Relaxed structures: C2/c ZrMo2O8(11-1) on C2/m Lu2Si2O7(110)

1 cell of ZrMo2O8(11-1) on 2 of Lu2Si2O7(110), with [1-10] along [1-12]; the film is strained by +2.0% and −4.7% in the plane and +2.2% along its normal. The learned potential PET-MAD placed the film on the substrate, for up to three pairs of terminations. DFT then relaxed up to 6 Å on each side of the interface, with the rest of the substrate held and the rest of the film rigid, and the same atoms of each slab alone.

The interface (16 Lu, 16 Mo, 120 O, 16 Si and 8 Zr atoms), relaxed in r2SCAN+rVV10:
176
Lattice="3.995 5.4596 0 -5.4037 5.4596 0 0 0 56" pbc="T T F"
O -0.392 2.679 6.763
O -1.096 8.139 6.763
O -2.647 5.825 7.019
O 2.053 5.825 7.019
Lu -3.597 3.997 7.42
Lu 1.102 3.997 7.42
Si -1.235 1.651 7.678
Si -1.939 7.111 7.678
O -2.353 2.632 8.438
O -3.057 8.091 8.438
O -0.277 1.124 8.928
O -0.982 6.584 8.928
O -4.287 4.348 9.37
O 0.413 4.348 9.37
Si -5.164 5.544 10.061
Si -0.464 5.544 10.061
Lu -2.841 2.991 10.529
Lu 1.858 2.991 10.529
O -1.707 4.867 10.855
O 2.993 4.867 10.855
O -4.256 6.459 11.058
O 0.444 6.459 11.058
O -1.418 2.264 12.139
O -2.123 7.723 12.139
O 0.716 3.923 12.158
O 0.012 9.383 12.158
Lu -2.817 5.715 12.576
Lu 1.882 5.715 12.576
Si -0.491 3.274 13.024
Si -1.196 8.733 13.024
O -1.418 4.406 13.746
O -2.123 9.866 13.746
O 0.237 2.402 14.186
O -0.468 7.862 14.186
O -3.512 5.858 14.626
O 1.187 5.858 14.626
Si 0.964 1.531 15.348
Si 0.26 6.991 15.348
Lu -2.113 4.549 15.796
Lu 2.586 4.549 15.796
O -0.243 0.881 16.214
O -0.948 6.341 16.214
O -3.512 8.001 16.233
O 1.187 8.001 16.233
O -0.714 3.792 17.38
O -3.279 5.452 17.399
O 1.421 5.452 17.399
O -1.418 9.252 17.38
Lu -1.409 1.784 17.817
Lu -2.113 7.243 17.817
Si -4.486 4.802 18.265
Si 0.213 4.802 18.265
O -0.01 0.475 18.987
O -0.714 5.935 18.987
O -3.758 3.931 19.427
O 0.941 3.931 19.427
O -2.808 7.387 19.867
O 1.892 7.387 19.867
Si 1.669 3.06 20.589
Si 0.964 8.519 20.589
Lu -1.409 6.078 21.038
Lu 3.291 6.078 21.038
O 0.461 2.41 21.455
O -2.103 4.07 21.474
O 2.596 4.07 21.474
O -0.243 7.87 21.455
O -4.711 5.338 22.504
O 2.15 6.961 22.65
O 0.018 5.299 22.669
O -2.535 6.945 22.711
Lu -1.373 8.793 23.044
Lu -0.723 3.305 23.08
Si -3.806 6.283 23.474
Si 0.965 6.305 23.536
O 0.698 1.976 24.212
O 0.065 7.492 24.191
O -3.284 5.175 24.549
O 1.711 5.518 24.752
O -1.955 8.99 25.102
O -1.39 3.534 25.215
Si -2.381 4.702 25.826
Si 2.475 4.604 25.877
Lu -0.59 7.672 26.187
Lu 0.091 2.282 26.259
O -1.636 5.946 26.468
O 1.389 3.804 26.716
O 3.473 5.575 26.751
O -3.469 4.061 26.896
O 0.802 6.67 27.657
O -4.015 6.809 27.825
O -1.059 2.922 28.011
O -1.664 8.498 28.034
Zr -4.662 4.881 28.481
Mo 1.765 7.439 28.864
Mo -2.913 7.624 29.039
O 3.094 6.057 29.343
O 0.591 8.711 29.521
O -3.249 5.801 29.812
O 1.587 3.298 29.874
O -0.848 4.232 30.316
O -1.509 7.19 30.35
O -1.342 9.769 30.698
O 1.437 6.861 30.784
Mo -1.808 5.339 31.127
Mo 2.885 5.597 31.318
Zr -0.074 8.149 31.594
O -2.943 4.374 32.082
O -0.19 1.207 32.219
O -0.671 6.102 32.359
O 1.777 4.848 32.497
O -1.327 8.686 33.193
O -3.308 6.85 33.358
O 1.108 7.532 33.416
O -0.64 3.734 33.693
Zr 0.53 5.392 34.115
Mo -2.423 7.88 34.342
Mo -1.741 2.749 34.678
O 1.772 3.693 34.94
O -0.992 6.617 34.927
O 1.951 6.311 35.352
O -2.587 3.86 35.628
O -1.12 10.107 35.599
O -0.265 2.184 35.877
O -0.078 4.796 36.29
O -2.739 7.316 36.294
Mo 3.428 5.745 36.553
Mo -1.299 6.061 36.881
Zr 1.159 3.093 37.115
O 2.335 4.746 37.534
O 0.577 0.957 37.816
O -0.415 7.099 37.857
O -2.39 5.258 38.039
O -0.148 3.557 38.696
O 1.865 7.18 38.86
O -3.118 7.862 38.918
O -0.87 9.524 39.196
Zr -3.696 5.723 39.618
Mo -1.245 2.751 39.845
Mo -1.972 8.539 40.18
O 0.186 1.488 40.429
O -2.453 4.023 40.443
O -2.275 6.641 40.854
O 2.586 4.19 41.13
O 0.058 4.977 41.102
O -0.496 7.974 41.379
O -1.56 2.186 41.797
O -4.304 5.126 41.792
Mo -0.798 6.075 42.055
Mo -0.121 0.931 42.384
Zr -3.066 3.424 42.618
O -1.891 5.077 43.037
O 0.347 6.747 43.319
O 0.763 1.969 43.359
O 2.783 5.588 43.542
O -0.296 9.418 44.272
O -1.884 2.69 44.394
O -2.313 7.569 44.466
O 0.346 4.5 44.679
Zr 1.544 6.127 45.17
Mo -1.365 8.577 45.406
Mo -0.719 3.432 45.619
O 2.873 4.487 45.972
O -0.006 7.339 45.972
O -1.063 1.594 46.483
O 0.846 2.879 46.648
O -1.633 4.448 46.589
O -3.9 5.696 47.187
O 0.898 5.491 47.314
O -1.647 8.204 47.476
Mo 0.352 1.254 47.845
Zr 2.129 3.945 47.909
Mo -0.228 6.886 48.045
O 3.253 5.549 48.718
O 0.851 7.839 48.924
O 1.189 2.396 49.012
O -1.152 6.025 49.166

The strained slab of C2/c ZrMo2O8(11-1) alone (16 Mo, 64 O and 8 Zr atoms), relaxed in r2SCAN+rVV10:
88
Lattice="3.995 5.4596 0 -5.4037 5.4596 0 0 0 35.84" pbc="T T F"
O -1.326 2.774 7.134
O -3.719 6.444 7.305
O 0.645 6.447 7.364
O -1.791 8.744 7.575
Mo 1.718 7.397 8.251
Zr -4.647 4.871 8.367
Mo -2.864 7.576 8.471
O 3.128 6.074 8.839
O 0.592 8.797 8.961
O 1.413 3.137 9.167
O -0.891 4.363 9.686
O -3.368 5.942 9.657
O -1.435 7.218 9.792
O 1.478 6.946 10.321
O -1.38 9.805 10.323
Mo -1.802 5.38 10.659
Mo 2.835 5.705 10.886
Zr -0.068 8.159 11.125
O -2.848 4.302 11.611
O -0.234 1.254 11.848
O -0.64 6.127 11.883
O 1.765 4.852 12.015
O -1.316 8.685 12.742
O -3.297 6.849 12.907
O 1.119 7.532 12.965
O -0.629 3.733 13.242
Zr 0.541 5.392 13.664
Mo -2.413 7.879 13.891
Mo -1.731 2.749 14.226
O 1.783 3.692 14.489
O -0.981 6.617 14.476
O 1.962 6.311 14.901
O -1.109 10.106 15.148
O -2.576 3.859 15.177
O -0.254 2.183 15.425
O -0.067 4.795 15.839
O -2.728 7.315 15.843
Mo 3.439 5.744 16.102
Mo -1.288 6.06 16.43
Zr 1.17 3.093 16.664
O 2.346 4.746 17.083
O 0.588 0.957 17.365
O -0.405 7.098 17.406
O -2.379 5.257 17.588
O -0.138 3.556 18.244
O 1.876 7.18 18.409
O -3.107 7.862 18.467
O -0.859 9.523 18.745
Zr -3.685 5.722 19.167
Mo -1.235 2.75 19.393
Mo -1.961 8.539 19.729
O 0.197 1.487 19.978
O -2.443 4.022 19.992
O -2.264 6.641 20.403
O 2.597 4.19 20.679
O 0.069 4.977 20.651
O -0.485 7.973 20.928
O -1.55 2.186 21.346
O -4.293 5.126 21.341
Mo -0.787 6.074 21.604
Mo -0.11 0.931 21.933
Zr -3.056 3.423 22.167
O -1.88 5.076 22.586
O 0.773 1.969 22.908
O 0.357 6.747 22.868
O 2.794 5.588 23.091
O -0.285 9.418 23.821
O -1.874 2.689 23.943
O -2.302 7.569 24.015
O 0.357 4.499 24.228
Zr 1.555 6.127 24.719
Mo -1.355 8.576 24.955
Mo -0.709 3.432 25.168
O 2.884 4.486 25.521
O 0.005 7.339 25.521
O -1.052 1.593 26.032
O -1.623 4.447 26.138
O 0.857 2.878 26.197
O -3.889 5.696 26.736
O 0.909 5.49 26.863
O -1.637 8.204 27.025
Mo 0.363 1.253 27.394
Zr 2.139 3.944 27.457
Mo -0.217 6.885 27.594
O 3.264 5.548 28.267
O 0.862 7.838 28.473
O 1.199 2.395 28.561
O -1.141 6.025 28.715

The interface (16 Lu, 16 Mo, 120 O, 16 Si and 8 Zr atoms), relaxed in r2SCAN+rVV10:
176
Lattice="3.995 5.4596 0 -5.4037 5.4596 0 0 0 57.6" pbc="T T F"
O -0.392 2.679 7.24
O -1.096 8.139 7.24
O -2.647 5.825 7.495
O 2.053 5.825 7.495
Lu -3.597 3.997 7.897
Lu 1.102 3.997 7.897
Si -1.235 1.651 8.154
Si -1.939 7.111 8.154
O -2.353 2.632 8.915
O -3.057 8.091 8.915
O -0.277 1.124 9.405
O -0.982 6.584 9.405
O -4.287 4.348 9.847
O 0.413 4.348 9.847
Si -5.164 5.544 10.539
Si -0.464 5.544 10.539
Lu -2.841 2.991 11.006
Lu 1.858 2.991 11.006
O -1.707 4.867 11.332
O 2.993 4.867 11.332
O -4.256 6.459 11.535
O 0.444 6.459 11.535
O -1.418 2.264 12.616
O 0.716 3.923 12.635
O -2.123 7.723 12.616
O 0.012 9.383 12.635
Lu -2.817 5.715 13.053
Lu 1.882 5.715 13.053
Si -0.491 3.274 13.501
Si -1.196 8.733 13.501
O -1.418 4.406 14.223
O -2.123 9.866 14.223
O 0.237 2.402 14.663
O -0.468 7.862 14.663
O -3.512 5.858 15.103
O 1.187 5.858 15.103
Si 0.964 1.531 15.825
Si 0.26 6.991 15.825
Lu -2.113 4.549 16.273
Lu 2.586 4.549 16.273
O -0.243 0.881 16.691
O -0.948 6.341 16.691
O -3.512 8.001 16.71
O 1.187 8.001 16.71
O -0.714 3.792 17.857
O -3.279 5.452 17.876
O 1.421 5.452 17.876
O -1.418 9.252 17.857
Lu -1.409 1.784 18.294
Lu -2.113 7.243 18.294
Si -4.486 4.802 18.742
Si 0.213 4.802 18.742
O -0.01 0.475 19.464
O -0.714 5.935 19.464
O -3.758 3.931 19.904
O 0.941 3.931 19.904
O -2.808 7.387 20.344
O 1.892 7.387 20.344
Si 1.669 3.06 21.066
Si 0.964 8.519 21.066
Lu -1.409 6.078 21.515
Lu 3.291 6.078 21.515
O 0.461 2.41 21.932
O -0.243 7.87 21.932
O -2.103 4.07 21.951
O 2.596 4.07 21.951
O -4.639 5.381 22.921
O -0.03 5.313 23.106
O -2.53 6.996 23.177
O 2.123 6.921 23.287
Lu -1.349 8.837 23.416
Lu -0.684 3.285 23.589
Si -3.757 6.276 23.965
Si 0.827 6.309 24.079
O -0.123 7.457 24.745
O 0.789 1.948 24.786
O -3.084 5.149 24.952
O 1.335 5.339 25.312
O -1.635 9.656 25.294
O -1.16 3.601 25.714
Si 2.595 4.836 26.196
Si -2.389 4.526 26.282
Lu -1.115 7.981 26.617
Lu 0.3 2.542 26.891
O 2.224 3.463 27.006
O -1.824 5.838 27.097
O 3.22 6.058 27.064
O -3.349 3.619 27.22
O -0.049 4.317 28.27
O -0.959 7.43 28.65
O 1.94 7.215 28.863
O -1.21 9.935 28.899
O 0.722 1.732 29.019
Mo -0.963 5.581 29.032
Mo -0.564 0.576 29.199
Zr 0.55 8.463 29.602
O -2.401 4.834 29.718
O 0.07 6.124 30.414
O 2.879 5.731 30.883
O -0.771 8.859 31.206
O -2.322 2.537 31.494
O -2.866 7.119 31.558
O 0.074 3.993 31.774
Zr 1.233 5.729 32.221
Mo -1.857 8.154 32.41
Mo -1.129 3.129 32.754
O 2.443 4.072 33.009
O -0.38 6.926 32.978
O 2.551 6.745 33.497
O -1.92 4.308 33.663
O -4.434 5.102 33.653
O 0.374 2.591 33.986
O 0.591 5.206 34.371
O -2.069 7.726 34.376
Mo 0.102 0.695 34.634
Mo -0.63 6.471 34.963
Zr 1.829 3.504 35.197
O 3.004 5.157 35.616
O -4.157 6.827 35.898
O 0.254 7.509 35.938
O -1.721 5.668 36.121
O 0.521 3.967 36.777
O -1.461 2.131 36.942
O -2.448 8.273 37
O -4.196 4.474 37.277
Zr -3.026 6.133 37.699
Mo -0.576 3.161 37.926
Mo -1.303 8.95 38.262
O 0.855 1.898 38.511
O -1.784 4.433 38.524
O -1.605 7.052 38.936
O 3.255 4.601 39.212
O 0.728 5.388 39.183
O 0.173 8.384 39.461
O -0.891 2.597 39.878
O -3.634 5.537 39.874
Mo -0.128 6.485 40.137
Mo 0.549 1.342 40.465
Zr -2.397 3.834 40.7
O -1.221 5.487 41.118
O 1.432 2.38 41.441
O 1.016 7.157 41.401
O 3.452 5.999 41.623
O -3.705 4.298 42.28
O -1.691 7.921 42.444
O -1.27 3.144 42.503
O 0.977 4.805 42.78
Zr 2.147 6.464 43.202
Mo -0.807 8.951 43.429
Mo -0.125 3.821 43.764
O 3.389 4.764 44.027
O 0.625 7.688 44.014
O -0.427 1.923 44.439
O -0.999 4.901 44.713
O -3.44 5.794 44.751
O 1.353 3.275 44.97
O 1.53 5.897 45.34
O -1.126 8.377 45.371
Mo -4.325 6.876 45.684
Mo 0.349 7.182 45.98
Zr 2.78 4.227 46.152
O -0.025 0.421 46.634
O -2.712 2.835 46.798
O -3.195 7.522 46.996
O -0.722 6.468 47.241
O 1.534 4.743 47.689
O -1.425 9.103 47.911
O -0.47 2.818 48.155
Zr -1.977 7.023 48.823
Mo 0.623 3.838 48.95
O -3.044 5.256 49.071
Mo -0.554 9.727 49.37
O 1.957 2.714 49.684
O -0.299 5.056 49.804
O -0.533 8.056 50.059
O 3.813 5.237 50.266

The strained slab of C2/c ZrMo2O8(11-1) alone (16 Mo, 64 O and 8 Zr atoms), relaxed in r2SCAN+rVV10:
88
Lattice="3.995 5.4596 0 -5.4037 5.4596 0 0 0 35.84" pbc="T T F"
O 0.097 4.764 6.835
O -0.943 7.4 7.092
O -1.208 10.442 7.261
O 1.963 7.28 7.432
Mo -0.935 5.718 7.753
O -2.437 4.72 8.05
Mo 3.297 6.163 8.166
Zr 0.517 8.418 8.305
O 0.411 1.719 8.945
O -0.045 6.289 9.212
O 2.424 5.234 9.441
O -0.771 8.947 9.866
O -2.286 2.46 10.122
O -2.744 7.095 10.327
O -0.035 4.069 10.504
Zr 1.159 5.715 10.959
Mo -1.818 8.223 11.14
Mo -1.161 3.091 11.446
O -0.337 7.047 11.748
O 2.401 4.049 11.772
O 2.585 6.686 12.133
O -2.021 4.194 12.382
O -4.46 5.096 12.4
O 0.324 2.61 12.717
O 0.566 5.222 13.101
O -2.094 7.741 13.106
Mo 0.077 0.711 13.364
Mo -0.654 6.487 13.693
Zr 1.804 3.519 13.927
O 2.979 5.172 14.346
O -4.182 6.843 14.628
O 0.229 7.525 14.668
O -1.746 5.684 14.851
O 0.496 3.983 15.507
O -1.486 2.147 15.672
O -2.473 8.288 15.73
O -4.221 4.49 16.007
Zr -3.051 6.149 16.429
Mo -0.601 3.176 16.656
Mo -1.328 8.965 16.992
O 0.83 1.914 17.241
O -1.809 4.449 17.254
O -1.63 7.067 17.666
O 3.23 4.616 17.942
O 0.703 5.403 17.913
O 0.149 8.4 18.191
O -0.916 2.612 18.608
O -3.659 5.552 18.604
Mo -0.153 6.501 18.867
Mo 0.524 1.357 19.195
Zr -2.422 3.85 19.429
O -1.246 5.503 19.848
O 0.991 7.173 20.131
O 1.407 2.395 20.171
O 3.427 6.014 20.353
O -3.73 4.313 21.01
O -1.295 3.159 21.233
O -1.716 7.937 21.174
O 0.952 4.82 21.51
Zr 2.122 6.479 21.932
Mo -0.831 8.966 22.159
Mo -0.15 3.836 22.494
O 0.6 7.704 22.743
O 3.364 4.779 22.757
O -0.452 1.938 23.169
O -1.024 4.917 23.442
O -3.465 5.809 23.48
O 1.328 3.29 23.7
O 1.505 5.912 24.07
O -1.151 8.392 24.101
Mo -4.35 6.892 24.414
Mo 0.324 7.197 24.71
Zr 2.755 4.243 24.882
O -0.05 0.437 25.364
O -2.737 2.85 25.528
O -3.22 7.538 25.726
O -0.747 6.483 25.97
O 1.509 4.758 26.419
O -1.45 9.119 26.641
O -0.495 2.833 26.885
Zr -2.002 7.038 27.553
Mo 0.598 3.854 27.68
O -3.069 5.271 27.801
Mo -0.579 9.742 28.099
O 1.932 2.73 28.414
O -0.324 5.072 28.534
O -0.558 8.072 28.788
O 3.788 5.252 28.996
